Relaxed crystal structures

Bi2Sb2Te3Se3 (R3m), relaxed in r2SCAN+rVV10:
{"group": "R3m", "cell": {"a": 4.212, "c": 60.521}, "sites": [["Bi", "3a", 0, 0, 0], ["Bi", "3a", 0, 0, 0.4959], ["Sb", "3a", 0, 0, 0.1018], ["Sb", "3a", 0, 0, 0.6058], ["Te", "3a", 0, 0, 0.1924], ["Te", "3a", 0, 0, 0.4069], ["Te", "3a", 0, 0, 0.9106], ["Se", "3a", 0, 0, 0.3023], ["Se", "3a", 0, 0, 0.6919], ["Se", "3a", 0, 0, 0.7984]]}

KSbSe2 (P-1), relaxed in r2SCAN+rVV10:
{"group": "P-1", "cell": {"a": 6.435, "b": 6.435, "c": 12.427, "alpha": 99.34, "beta": 99.13, "gamma": 103.32}, "sites": [["K", "2i", 0.063, 0.3236, 0.1538], ["K", "2i", 0.4125, 0.7244, 0.5868], ["Sb", "2i", 0.0772, 0.1989, 0.65], ["Sb", "2i", 0.4897, 0.7742, 0.087], ["Se", "2i", 0.0681, 0.216, 0.4066], ["Se", "2i", 0.1009, 0.2142, 0.8796], ["Se", "2i", 0.4757, 0.8155, 0.8628], ["Se", "2i", 0.493, 0.2524, 0.6753]]}

Sb2Se3 (Pnma), relaxed in r2SCAN:
{"group": "Pnma", "cell": {"a": 12.463, "b": 3.999, "c": 11.77}, "sites": [["Sb", "4c", 0.0377, 0.25, 0.1706], ["Sb", "4c", 0.3611, 0.25, 0.9631], ["Se", "4c", 0.0505, 0.25, 0.6269], ["Se", "4c", 0.2052, 0.25, 0.3097], ["Se", "4c", 0.3718, 0.25, 0.5538]]}

CsSb2Se4 (P-1), relaxed in r2SCAN+rVV10:
{"group": "P-1", "cell": {"a": 6.565, "b": 7.056, "c": 9.86, "alpha": 80.4, "beta": 86.77, "gamma": 74.92}, "sites": [["Cs", "2i", 0.17, 0.1753, 0.0607], ["Sb", "2i", 0.1596, 0.1875, 0.5382], ["Sb", "2i", 0.4309, 0.6005, 0.6669], ["Se", "2i", 0.0858, 0.4845, 0.7097], ["Se", "2i", 0.214, 0.8489, 0.394], ["Se", "2i", 0.3269, 0.9338, 0.7617], ["Se", "2i", 0.3979, 0.5882, 0.0847]]}

KSb2Se4 (P-1), relaxed in r2SCAN+rVV10:
{"group": "P-1", "cell": {"a": 6.476, "b": 7.001, "c": 9.464, "alpha": 81.12, "beta": 84.72, "gamma": 74.46}, "sites": [["K", "2i", 0.1849, 0.1874, 0.0637], ["Sb", "2i", 0.1579, 0.1855, 0.5484], ["Sb", "2i", 0.4398, 0.6002, 0.6686], ["Se", "2i", 0.0852, 0.4913, 0.7211], ["Se", "2i", 0.2207, 0.8558, 0.3777], ["Se", "2i", 0.3182, 0.9348, 0.7786], ["Se", "2i", 0.392, 0.5988, 0.086]]}

CuSbSe2 (Pnma), relaxed in r2SCAN+rVV10:
{"group": "Pnma", "cell": {"a": 6.347, "b": 3.969, "c": 14.923}, "sites": [["Cu", "4c", 0.2462, 0.25, 0.1716], ["Sb", "4c", 0.2749, 0.25, 0.9404], ["Se", "4c", 0.1213, 0.25, 0.3236], ["Se", "4c", 0.3756, 0.25, 0.5972]]}

Sb4Te3Se3 (Cm), relaxed in r2SCAN+rVV10:
{"group": "Cm", "cell": {"a": 20.249, "b": 4.159, "c": 7.199, "beta": 96.97}, "sites": [["Sb", "2a", 0, 0, 0], ["Sb", "2a", 0.18, 0, 0.3885], ["Sb", "2a", 0.4971, 0, 0.4998], ["Sb", "2a", 0.6774, 0, 0.8991], ["Te", "2a", 0.4119, 0, 0.807], ["Te", "2a", 0.7654, 0, 0.5897], ["Te", "2a", 0.9111, 0, 0.3008], ["Se", "2a", 0.0897, 0, 0.6987], ["Se", "2a", 0.253, 0, 0.088], ["Se", "2a", 0.5885, 0, 0.1969]]}

LiSbSe2 (I41/amd), relaxed in r2SCAN+rVV10:
{"group": "I4_1/amd", "origin": 2, "cell": {"a": 5.636, "c": 11.432}, "sites": [["Li", "4a", 0, 0.75, 0.125], ["Sb", "4b", 0, 0.25, 0.375], ["Se", "8e", 0, 0.25, 0.1254]]}

LiSbSe2 (Pnma), relaxed in r2SCAN+rVV10:
{"group": "Pnma", "cell": {"a": 6.233, "b": 4.048, "c": 15.889}, "sites": [["Li", "4c", 0.2322, 0.25, 0.176], ["Sb", "4c", 0.2664, 0.25, 0.9424], ["Se", "4c", 0.1461, 0.25, 0.3338], ["Se", "4c", 0.3618, 0.25, 0.5859]]}
